Relaxed structures from a DFT study of Ga on Al's site at the I1 stacking fault on (0001) in AlN (P63mc)

They can include metastable forms and reference structures, such as a clean host or a free molecule. Learned potentials proposed many of the starting structures, and made any amorphous part.

A guest at one site (Al131GaN132), relaxed in r2SCAN:
264
Lattice="9.3213 -5.3817 0 0 10.7633 0 -1.5536 0.8969 27.4203" pbc="T T T"
N 4.661 -2.691 1.882
N 7.768 -2.691 1.882
N 0 0 1.882
N 3.108 0 1.882
N 6.215 0 1.882
N 1.554 2.691 1.882
N 4.661 2.691 1.882
N 7.768 2.691 1.882
N 0 5.381 1.882
N 3.108 5.381 1.882
N 6.215 5.381 1.882
N 1.554 8.072 1.882
Al 7.768 -4.485 2.474
Al 3.108 -1.794 2.474
Al 6.215 -1.794 2.474
Al 1.554 0.897 2.474
Al 4.661 0.897 2.474
Al 7.768 0.897 2.474
Al 0.001 3.587 2.474
Al 3.108 3.587 2.474
Al 6.215 3.588 2.474
Al 1.554 6.278 2.474
Al 4.661 6.278 2.474
Al 0 8.969 2.474
N 7.768 -4.485 4.372
N 3.108 -1.794 4.372
N 6.215 -1.794 4.372
N 1.554 0.897 4.372
N 4.661 0.897 4.372
N 7.768 0.897 4.372
N 0 3.588 4.372
N 3.108 3.587 4.372
N 6.215 3.588 4.372
N 1.554 6.278 4.372
N 4.661 6.278 4.372
N 0 8.969 4.372
Al 4.661 -2.691 4.963
Al 7.768 -2.691 4.964
Al 0 0 4.964
Al 3.108 0 4.964
Al 6.215 0 4.963
Al 1.554 2.691 4.964
Al 4.661 2.691 4.964
Al 7.768 2.691 4.963
Al 0 5.381 4.964
Al 3.108 5.381 4.963
Al 6.215 5.381 4.964
Al 1.554 8.072 4.964
N 4.661 -2.691 6.861
N 7.768 -2.691 6.861
N 0 0 6.861
N 3.108 0 6.861
N 6.215 0 6.861
N 1.554 2.691 6.861
N 4.661 2.691 6.861
N 7.768 2.691 6.861
N 0 5.381 6.861
N 3.108 5.381 6.861
N 6.215 5.381 6.861
N 1.554 8.072 6.861
Al 7.768 -4.485 7.453
Al 3.108 -1.794 7.453
Al 6.215 -1.794 7.453
Al 1.554 0.897 7.453
Al 4.661 0.897 7.453
Al 7.768 0.897 7.453
Al 0 3.588 7.453
Al 3.108 3.588 7.453
Al 6.215 3.587 7.453
Al 1.554 6.278 7.453
Al 4.661 6.278 7.453
Al 0 8.969 7.453
N 7.768 -4.485 9.351
N 3.108 -1.794 9.351
N 6.215 -1.794 9.35
N 1.554 0.897 9.351
N 4.661 0.897 9.351
N 7.768 0.897 9.35
N 0 3.588 9.351
N 3.107 3.588 9.351
N 6.214 3.587 9.35
N 1.554 6.279 9.35
N 4.661 6.278 9.35
N 0 8.969 9.351
Al 4.662 -2.691 9.942
Al 7.768 -2.691 9.943
Al 0 0 9.943
Al 3.107 0 9.943
Al 6.215 -0.001 9.942
Al 1.554 2.691 9.943
Al 4.661 2.691 9.943
Al 7.768 2.69 9.942
Al 0.001 5.382 9.942
Al 3.107 5.382 9.942
Al 6.214 5.381 9.942
Al 1.554 8.072 9.943
N 4.662 -2.691 11.84
N 7.768 -2.691 11.841
N 0 0 11.841
N 3.108 0 11.841
N 6.216 -0.001 11.84
N 1.554 2.691 11.841
N 4.661 2.691 11.841
N 7.767 2.69 11.84
N 0.001 5.383 11.84
N 3.107 5.383 11.84
N 6.214 5.381 11.84
N 1.554 8.072 11.841
Al 3.109 -1.795 12.432
Al 6.215 -1.794 12.434
Al 1.554 0.897 12.433
Al 4.662 0.896 12.432
Al 7.768 0.897 12.433
Al 0 3.589 12.432
Al 3.108 3.589 12.432
Al 6.214 3.587 12.434
Al 1.554 6.279 12.434
Al 4.661 6.278 12.433
Al 7.767 6.278 12.432
Al -0.001 8.968 12.432
N 3.11 -1.796 14.341
N 6.215 -1.794 14.346
N 1.554 0.897 14.346
N 4.664 0.895 14.341
N 7.768 0.897 14.344
N 0 3.59 14.341
N 3.108 3.59 14.341
N 6.214 3.587 14.346
N 1.554 6.279 14.346
N 4.661 6.278 14.344
N 7.765 6.277 14.341
N -0.002 8.967 14.341
Al 6.214 -3.588 14.949
Al 4.661 -0.897 14.949
Al 7.768 -0.896 14.949
Al -0.004 1.796 14.941
Al 3.111 1.796 14.941
Al 6.215 1.793 14.949
Al 1.554 4.484 14.949
Al 4.661 4.485 14.949
Al 7.768 4.485 14.949
Al 0 7.175 14.949
Al 3.108 7.175 14.949
Al 1.554 9.861 14.941
N 4.66 -0.897 16.849
N 7.765 -0.894 16.848
N -0.039 1.816 16.832
N 3.146 1.816 16.832
N 6.22 1.795 16.848
N 1.554 4.483 16.849
N 4.665 4.488 16.848
N 7.769 4.485 16.849
N -0.001 7.17 16.848
N 3.109 7.17 16.848
N 6.21 7.177 16.848
N 1.554 9.821 16.832
Al 6.214 -1.794 17.44
Ga 1.554 0.897 17.449
Al 4.67 0.897 17.442
Al 7.768 0.897 17.441
Al -0.004 3.596 17.442
Al 3.112 3.596 17.442
Al 6.215 3.588 17.44
Al 1.554 6.278 17.44
Al 4.661 6.278 17.441
Al 7.759 6.278 17.442
Al -0.004 8.961 17.442
Al 3.112 8.961 17.442
N 7.768 -4.484 19.341
N 3.107 -1.795 19.341
N 6.214 -1.794 19.34
N 4.661 0.897 19.341
N 7.768 0.897 19.34
N 0 3.587 19.341
N 3.108 3.587 19.341
N 6.215 3.588 19.34
N 1.554 6.278 19.34
N 4.661 6.278 19.34
N 0.001 8.969 19.341
N 1.554 0.897 19.398
Al 6.214 -3.587 19.933
Al 4.66 -0.897 19.934
Al 7.767 -0.897 19.933
Al -0.007 1.798 19.945
Al 3.115 1.798 19.945
Al 6.216 1.794 19.933
Al 1.554 4.484 19.934
Al 4.662 4.485 19.933
Al 7.769 4.485 19.934
Al 0 7.174 19.933
Al 3.108 7.174 19.933
Al 1.554 9.858 19.945
N 6.214 -3.588 21.832
N 4.661 -0.897 21.832
N 7.768 -0.897 21.832
N -0.003 1.796 21.841
N 3.111 1.796 21.841
N 6.215 1.794 21.832
N 1.554 4.484 21.832
N 4.661 4.485 21.832
N 7.768 4.485 21.832
N 0 7.175 21.832
N 3.108 7.175 21.832
N 1.554 9.862 21.841
Al 3.109 -1.796 22.427
Al 6.215 -1.794 22.424
Al 1.554 0.897 22.424
Al 4.663 0.896 22.427
Al 7.768 0.897 22.424
Al 0 3.589 22.427
Al 3.108 3.589 22.427
Al 6.215 3.588 22.424
Al 1.554 6.278 22.424
Al 4.661 6.278 22.424
Al 7.766 6.278 22.427
Al -0.001 8.968 22.427
N 3.109 -1.795 24.325
N 6.215 -1.794 24.322
N 1.554 0.897 24.323
N 4.662 0.896 24.325
N 7.768 0.897 24.322
N 0 3.589 24.325
N 3.108 3.589 24.325
N 6.214 3.587 24.322
N 1.554 6.279 24.322
N 4.661 6.278 24.322
N 7.767 6.278 24.325
N -0.001 8.969 24.325
Al 6.214 -3.588 24.915
Al 1.554 -0.897 24.914
Al 4.662 -0.898 24.916
Al 7.768 -0.897 24.915
Al 0 1.794 24.914
Al 3.108 1.794 24.914
Al 6.215 1.794 24.915
Al 1.554 4.485 24.916
Al 4.661 4.485 24.915
Al 7.768 4.484 24.916
Al 0 7.175 24.915
Al 3.108 7.175 24.915
N 6.214 -3.588 26.813
N 1.554 -0.897 26.813
N 4.661 -0.897 26.813
N 7.768 -0.897 26.813
N 0 1.794 26.813
N 3.108 1.794 26.813
N 6.215 1.794 26.813
N 1.554 4.485 26.813
N 4.661 4.485 26.813
N 7.768 4.484 26.813
N 0 7.175 26.813
N 3.108 7.175 26.813
Al 3.107 -1.794 27.405
Al 6.215 -1.794 27.405
Al -1.553 0.897 27.405
Al 1.554 0.897 27.404
Al 4.661 0.897 27.405
Al 0 3.588 27.405
Al 3.108 3.588 27.405
Al 6.215 3.588 27.405
Al -1.553 6.278 27.405
Al 1.554 6.278 27.405
Al 4.661 6.278 27.405
Al 0.001 8.969 27.405

A guest at one site (Al131GaN132), relaxed in r2SCAN:
264
Lattice="9.3213 -5.3817 0 0 10.7633 0 -1.5536 0.8969 27.4203" pbc="T T T"
N 4.661 -2.691 1.883
N 7.768 -2.691 1.884
N 3.111 -0.002 1.892
N 6.215 0 1.883
N 1.554 2.695 1.892
N 4.66 2.691 1.884
N 7.767 2.691 1.883
N 0 5.382 1.883
N 3.107 5.382 1.883
N 6.214 5.382 1.883
N 1.554 8.073 1.884
N -0.003 10.762 1.892
Al 7.766 -4.484 2.479
Al 6.214 -1.794 2.475
Al 1.554 0.897 2.476
Al 4.663 0.898 2.479
Al 7.768 0.897 2.475
Al -0.001 3.59 2.479
Al 3.109 3.59 2.479
Al 6.214 3.588 2.475
Al 1.554 6.279 2.475
Al 4.661 6.279 2.475
Al -0.001 8.968 2.479
Al 3.108 8.968 2.479
N 7.767 -4.484 4.376
N 3.107 -1.795 4.376
N 6.214 -1.794 4.374
N 1.554 0.897 4.374
N 4.662 0.898 4.376
N 7.768 0.897 4.374
N -0.001 3.589 4.376
N 3.108 3.589 4.376
N 6.215 3.588 4.374
N 1.554 6.279 4.374
N 4.661 6.279 4.374
N 0 8.968 4.376
Al 4.661 -2.691 4.967
Al 7.767 -2.69 4.967
Al 0 0 4.966
Al 3.107 0 4.966
Al 6.215 0 4.967
Al 1.554 2.691 4.966
Al 4.661 2.691 4.967
Al 7.767 2.691 4.967
Al 0 5.382 4.967
Al 3.107 5.382 4.967
Al 6.214 5.382 4.967
Al 1.554 8.072 4.967
N 4.661 -2.691 6.864
N 7.768 -2.69 6.865
N 0 0 6.864
N 3.107 0 6.864
N 6.215 0 6.864
N 1.554 2.691 6.864
N 4.661 2.691 6.865
N 7.768 2.691 6.864
N 0 5.382 6.864
N 3.107 5.382 6.864
N 6.214 5.382 6.864
N 1.554 8.072 6.865
Al 7.768 -4.485 7.456
Al 3.107 -1.794 7.456
Al 6.214 -1.794 7.457
Al 1.554 0.897 7.456
Al 4.661 0.897 7.456
Al 7.768 0.897 7.457
Al 0 3.588 7.456
Al 3.107 3.588 7.456
Al 6.214 3.588 7.457
Al 1.554 6.279 7.457
Al 4.661 6.279 7.457
Al 0 8.97 7.456
N 7.768 -4.485 9.354
N 3.107 -1.794 9.354
N 6.214 -1.794 9.354
N 1.554 0.897 9.354
N 4.661 0.897 9.354
N 7.768 0.897 9.354
N 0 3.588 9.354
N 3.107 3.588 9.354
N 6.214 3.588 9.354
N 1.554 6.279 9.354
N 4.661 6.279 9.354
N 0 8.97 9.354
Al 4.661 -2.691 9.946
Al 7.768 -2.691 9.946
Al 0 0 9.946
Al 3.107 0 9.946
Al 6.214 0 9.946
Al 1.554 2.691 9.946
Al 4.661 2.691 9.946
Al 7.768 2.691 9.946
Al 0 5.382 9.946
Al 3.107 5.382 9.946
Al 6.214 5.382 9.946
Al 1.554 8.073 9.946
N 4.661 -2.691 11.844
N 7.768 -2.691 11.844
N 0 0 11.844
N 3.107 0 11.844
N 6.214 0 11.844
N 1.554 2.691 11.844
N 4.661 2.691 11.844
N 7.768 2.691 11.844
N 0 5.382 11.844
N 3.107 5.382 11.844
N 6.214 5.382 11.844
N 1.554 8.073 11.844
Al 7.768 -4.484 12.436
Al 3.107 -1.794 12.436
Al 6.214 -1.794 12.436
Al 1.554 0.897 12.436
Al 4.661 0.897 12.436
Al 7.768 0.897 12.436
Al 0 3.588 12.436
Al 3.107 3.588 12.436
Al 6.214 3.588 12.436
Al 1.554 6.279 12.436
Al 4.661 6.279 12.436
Al 0 8.97 12.436
N 7.768 -4.484 14.347
N 3.107 -1.794 14.346
N 6.214 -1.794 14.347
N 1.554 0.897 14.347
N 4.661 0.897 14.346
N 7.768 0.897 14.346
N 0 3.588 14.347
N 3.107 3.588 14.347
N 6.214 3.588 14.346
N 1.554 6.279 14.346
N 4.661 6.279 14.346
N 0 8.97 14.347
Al 6.214 -3.588 14.951
Al 1.554 -0.897 14.951
Al 4.661 -0.897 14.95
Al 7.768 -0.897 14.951
Al 0 1.794 14.951
Al 3.107 1.794 14.951
Al 6.214 1.794 14.95
Al 1.554 4.485 14.951
Al 4.661 4.485 14.95
Al 7.768 4.485 14.951
Al 0 7.176 14.95
Al 3.107 7.176 14.95
N 6.214 -3.588 16.848
N 1.554 -0.897 16.848
N 4.661 -0.897 16.847
N 7.768 -0.897 16.848
N 0 1.794 16.848
N 3.107 1.794 16.848
N 6.214 1.794 16.847
N 1.553 4.485 16.848
N 4.661 4.485 16.847
N 7.768 4.485 16.848
N 0 7.176 16.847
N 3.107 7.176 16.847
Al 7.768 -4.485 17.44
Al 3.108 -1.794 17.439
Al 6.214 -1.793 17.438
Al 1.554 0.897 17.44
Al 4.661 0.897 17.439
Al 7.768 0.898 17.439
Al 0 3.588 17.44
Al 3.107 3.588 17.438
Al 6.214 3.588 17.439
Al 1.554 6.279 17.439
Al 4.66 6.279 17.439
Al 0 8.969 17.438
N 7.768 -4.485 19.338
N 3.108 -1.794 19.336
N 6.214 -1.793 19.336
N 1.554 0.897 19.338
N 4.661 0.897 19.336
N 7.768 0.898 19.336
N 0 3.588 19.338
N 3.108 3.588 19.336
N 6.214 3.588 19.336
N 1.554 6.28 19.336
N 4.66 6.278 19.336
N 0 8.969 19.336
Al 6.213 -3.587 19.927
Al 4.661 -0.897 19.929
Al 7.766 -0.896 19.927
Al 0 1.794 19.93
Al 3.109 1.795 19.927
Al 6.214 1.794 19.929
Al 1.555 4.486 19.927
Al 4.661 4.485 19.93
Al 7.768 4.483 19.927
Al 0 7.176 19.929
Al 3.107 7.176 19.929
Al 1.554 9.865 19.927
N 6.211 -3.586 21.824
N 4.66 -0.897 21.828
N 7.765 -0.895 21.824
N 0 1.794 21.829
N 3.11 1.795 21.824
N 6.214 1.794 21.827
N 1.556 4.487 21.824
N 4.661 4.485 21.828
N 7.768 4.482 21.824
N 0 7.176 21.828
N 3.107 7.176 21.827
N 1.554 9.863 21.824
Al 3.107 -1.794 22.42
Al 6.215 -1.794 22.419
Al 1.558 0.895 22.411
Al 4.662 0.897 22.42
Al 7.767 0.898 22.42
Al 0 3.593 22.411
Al 3.107 3.588 22.419
Al 6.214 3.587 22.42
Al 1.554 6.279 22.42
Al 4.66 6.279 22.42
Al 7.764 6.276 22.411
Al 0 8.97 22.419
N 6.215 -1.794 24.32
N 1.592 0.875 24.303
N 4.666 0.896 24.319
N 7.766 0.902 24.319
N 0 3.633 24.303
N 3.106 3.587 24.32
N 6.211 3.584 24.319
N 1.555 6.284 24.319
N 4.656 6.278 24.319
N 7.729 6.256 24.303
N 0 8.971 24.32
N 3.111 8.966 24.319
Al 4.661 -0.897 24.912
Al 7.763 -0.889 24.913
Ga 0 1.794 24.92
Al 3.116 1.794 24.913
Al 6.214 1.794 24.912
Al 1.558 4.493 24.913
Al 4.66 4.485 24.912
Al 7.763 4.477 24.913
Al 0 7.177 24.912
Al 3.107 7.176 24.912
Al 6.205 7.176 24.913
Al 1.558 9.859 24.913
N 6.214 -3.588 26.812
N 1.554 -0.896 26.812
N 4.661 -0.897 26.811
N 7.768 -0.896 26.812
N 3.107 1.794 26.812
N 6.214 1.794 26.812
N 1.553 4.485 26.812
N 4.66 4.485 26.811
N 7.767 4.485 26.812
N 0 7.177 26.811
N 3.107 7.176 26.812
N 0 1.794 26.87
Al 3.108 -1.794 27.405
Al 6.215 -1.794 27.405
Al 1.561 0.893 27.417
Al 4.662 0.897 27.405
Al 0 3.596 27.417
Al 3.106 3.588 27.405
Al 6.213 3.587 27.405
Al -1.554 6.28 27.405
Al 1.554 6.28 27.405
Al 4.66 6.278 27.405
Al 7.761 6.275 27.417
Al 0 8.971 27.405

A guest at one site (Al131GaN132), relaxed in r2SCAN:
264
Lattice="9.3213 -5.3817 0 0 10.7633 0 -1.5536 0.8969 27.4203" pbc="T T T"
N 4.661 -2.69 1.882
N 7.768 -2.691 1.883
N 0.001 0 1.94
N 3.108 0.001 1.883
N 6.215 0 1.882
N 1.555 2.691 1.883
N 4.662 2.691 1.882
N 7.769 2.691 1.883
N 0.001 5.381 1.882
N 3.108 5.382 1.882
N 6.215 5.382 1.883
N 1.554 8.072 1.883
Al 7.761 -4.481 2.487
Al 3.107 -1.793 2.476
Al 6.214 -1.793 2.475
Al 1.561 0.901 2.487
Al 4.662 0.898 2.475
Al 7.768 0.896 2.475
Al 0.001 3.587 2.476
Al 3.109 3.588 2.475
Al 6.216 3.588 2.476
Al 1.554 6.278 2.475
Al 4.66 6.279 2.475
Al 0.001 8.961 2.487
N 7.765 -4.483 4.383
N 3.107 -1.794 4.374
N 6.214 -1.794 4.374
N 1.558 0.899 4.383
N 4.662 0.897 4.374
N 7.768 0.897 4.374
N 0.001 3.588 4.374
N 3.108 3.588 4.374
N 6.215 3.588 4.374
N 1.554 6.278 4.374
N 4.661 6.279 4.374
N 0.001 8.965 4.383
Al 4.661 -2.691 4.966
Al 7.768 -2.689 4.97
Al 0.001 0 4.967
Al 3.11 0 4.97
Al 6.215 0 4.966
Al 1.555 2.693 4.97
Al 4.661 2.691 4.966
Al 7.767 2.689 4.97
Al 0.001 5.382 4.966
Al 3.108 5.382 4.966
Al 6.213 5.381 4.97
Al 1.555 8.071 4.97
N 4.661 -2.691 6.865
N 7.768 -2.69 6.867
N 0 0 6.865
N 3.109 -0.001 6.867
N 6.215 0 6.865
N 1.554 2.692 6.867
N 4.661 2.691 6.865
N 7.767 2.69 6.867
N 0.001 5.382 6.865
N 3.108 5.382 6.865
N 6.214 5.381 6.867
N 1.555 8.072 6.867
Al 7.768 -4.485 7.457
Al 3.108 -1.794 7.458
Al 6.214 -1.794 7.458
Al 1.554 0.897 7.457
Al 4.662 0.897 7.458
Al 7.768 0.897 7.458
Al 0 3.589 7.458
Al 3.108 3.588 7.458
Al 6.214 3.587 7.458
Al 1.554 6.278 7.458
Al 4.661 6.279 7.458
Al 0 8.969 7.457
N 7.768 -4.485 9.355
N 3.108 -1.794 9.356
N 6.214 -1.794 9.355
N 1.554 0.897 9.355
N 4.661 0.897 9.355
N 7.768 0.897 9.355
N 0 3.588 9.356
N 3.108 3.588 9.355
N 6.214 3.588 9.356
N 1.554 6.278 9.355
N 4.661 6.279 9.355
N 0 8.969 9.355
Al 4.661 -2.691 9.947
Al 7.768 -2.691 9.947
Al 0 0 9.946
Al 3.108 0 9.947
Al 6.215 0 9.947
Al 1.554 2.691 9.947
Al 4.661 2.691 9.947
Al 7.768 2.691 9.947
Al 0 5.382 9.947
Al 3.108 5.382 9.947
Al 6.215 5.382 9.947
Al 1.554 8.072 9.947
N 4.661 -2.691 11.845
N 7.768 -2.691 11.845
N 0 0 11.845
N 3.108 0 11.845
N 6.215 0 11.845
N 1.554 2.691 11.845
N 4.661 2.691 11.845
N 7.768 2.691 11.845
N 0 5.382 11.845
N 3.108 5.382 11.845
N 6.215 5.382 11.845
N 1.554 8.073 11.845
Al 7.768 -4.485 12.437
Al 3.107 -1.794 12.437
Al 6.215 -1.794 12.437
Al 1.554 0.897 12.437
Al 4.661 0.897 12.437
Al 7.768 0.897 12.437
Al 0 3.588 12.437
Al 3.108 3.588 12.437
Al 6.215 3.588 12.437
Al 1.554 6.279 12.437
Al 4.661 6.279 12.437
Al 0 8.97 12.437
N 7.768 -4.485 14.347
N 3.108 -1.794 14.347
N 6.215 -1.794 14.348
N 1.554 0.897 14.347
N 4.661 0.897 14.347
N 7.768 0.897 14.348
N 0 3.588 14.347
N 3.108 3.588 14.348
N 6.215 3.588 14.347
N 1.554 6.279 14.347
N 4.661 6.279 14.348
N 0 8.97 14.347
Al 6.215 -3.588 14.951
Al 1.554 -0.897 14.951
Al 4.661 -0.897 14.951
Al 7.768 -0.897 14.951
Al 0 1.794 14.951
Al 3.107 1.794 14.951
Al 6.215 1.794 14.951
Al 1.554 4.485 14.951
Al 4.661 4.485 14.951
Al 7.768 4.485 14.951
Al 0 7.176 14.951
Al 3.108 7.176 14.951
N 6.215 -3.588 16.849
N 1.554 -0.897 16.849
N 4.661 -0.897 16.848
N 7.768 -0.897 16.849
N 0 1.794 16.849
N 3.108 1.794 16.848
N 6.215 1.794 16.848
N 1.554 4.485 16.848
N 4.661 4.485 16.849
N 7.768 4.485 16.849
N 0.001 7.176 16.848
N 3.108 7.176 16.848
Al 7.768 -4.485 17.44
Al 3.108 -1.794 17.44
Al 6.215 -1.794 17.44
Al 1.554 0.897 17.44
Al 4.661 0.897 17.44
Al 7.768 0.897 17.44
Al 0.001 3.588 17.44
Al 3.108 3.588 17.44
Al 6.215 3.588 17.44
Al 1.554 6.279 17.44
Al 4.661 6.279 17.44
Al 0 8.97 17.44
N 7.768 -4.485 19.338
N 3.108 -1.794 19.337
N 6.215 -1.794 19.338
N 1.554 0.897 19.338
N 4.661 0.897 19.337
N 7.768 0.897 19.337
N 0.001 3.588 19.338
N 3.108 3.588 19.337
N 6.215 3.588 19.338
N 1.554 6.279 19.337
N 4.661 6.279 19.338
N 0 8.97 19.338
Al 6.215 -3.588 19.93
Al 1.554 -0.897 19.929
Al 4.661 -0.897 19.929
Al 7.768 -0.896 19.929
Al 0.001 1.794 19.93
Al 3.108 1.794 19.929
Al 6.215 1.794 19.929
Al 1.554 4.485 19.929
Al 4.661 4.485 19.929
Al 7.768 4.485 19.93
Al 0 7.175 19.929
Al 3.107 7.176 19.929
N 6.215 -3.587 21.828
N 1.555 -0.897 21.826
N 4.66 -0.896 21.827
N 7.768 -0.896 21.826
N 0.001 1.794 21.828
N 3.108 1.795 21.827
N 6.215 1.793 21.827
N 1.555 4.485 21.827
N 4.661 4.484 21.826
N 7.768 4.485 21.828
N 0 7.175 21.827
N 3.107 7.176 21.827
Al 7.768 -4.485 22.42
Al 3.108 -1.794 22.42
Al 6.215 -1.792 22.418
Al 1.556 0.896 22.418
Al 4.661 0.897 22.42
Al 7.768 0.897 22.42
Al 0.001 3.59 22.418
Al 3.108 3.588 22.42
Al 6.213 3.587 22.418
Al 1.554 6.279 22.42
Al 4.66 6.278 22.418
Al 0.002 8.969 22.418
N 7.768 -4.485 24.32
N 3.108 -1.794 24.319
N 6.215 -1.791 24.314
N 1.557 0.896 24.314
N 4.661 0.897 24.318
N 7.768 0.897 24.319
N 0.001 3.591 24.314
N 3.107 3.588 24.319
N 6.212 3.586 24.314
N 1.554 6.279 24.318
N 4.658 6.277 24.314
N 0.003 8.968 24.314
Al 6.211 -3.585 24.902
Al 1.554 -0.897 24.91
Al 4.661 -0.896 24.911
Al 7.768 -0.897 24.91
Al 0.005 1.796 24.902
Al 3.109 1.794 24.911
Al 6.214 1.793 24.911
Al 1.554 4.486 24.911
Al 4.662 4.485 24.91
Al 7.768 4.48 24.902
Al 0.001 7.175 24.91
Al 3.107 7.176 24.911
N 6.176 -3.565 26.794
N 1.553 -0.896 26.811
N 4.658 -0.893 26.81
N 7.768 -0.898 26.811
N 0.04 1.816 26.794
N 3.113 1.795 26.81
N 6.214 1.789 26.81
N 7.768 4.44 26.794
N 1.558 4.489 26.81
N 4.662 4.485 26.811
N 0.002 7.171 26.81
N 3.103 7.177 26.81
Al 3.107 -1.793 27.402
Al 6.21 -1.786 27.404
Ga -1.553 0.897 27.411
Al 1.563 0.897 27.404
Al 4.661 0.897 27.403
Al 0.005 3.596 27.404
Al 3.108 3.588 27.402
Al 6.21 3.58 27.404
Al -1.553 6.278 27.402
Al 1.554 6.279 27.403
Al 4.652 6.279 27.404
Al 0.005 8.962 27.404
